Relaxed crystal structures

La3Ga5O12 (Ia-3d), relaxed in HSE06:
{"group": "Ia-3d", "cell": {"a": 12.653}, "sites": [["La", "24c", 0.125, 0, 0.25], ["Ga", "16a", 0, 0, 0], ["Ga", "24d", 0.375, 0, 0.25], ["O", "96h", 0.031, 0.0498, 0.6481]]}
